Relaxed crystal structures

Cu2Cd3O5 (Immm), relaxed in r2SCAN+U:
{"group": "Immm", "cell": {"a": 3.132, "b": 3.796, "c": 19.884}, "sites": [["Cd", "2c", 0.5, 0.5, 0], ["Cd", "4i", 0, 0, 0.3098], ["Cu", "4i", 0, 0, 0.0979], ["O", "2a", 0, 0, 0], ["O", "4i", 0, 0, 0.1959], ["O", "4j", 0.5, 0, 0.4031]]}
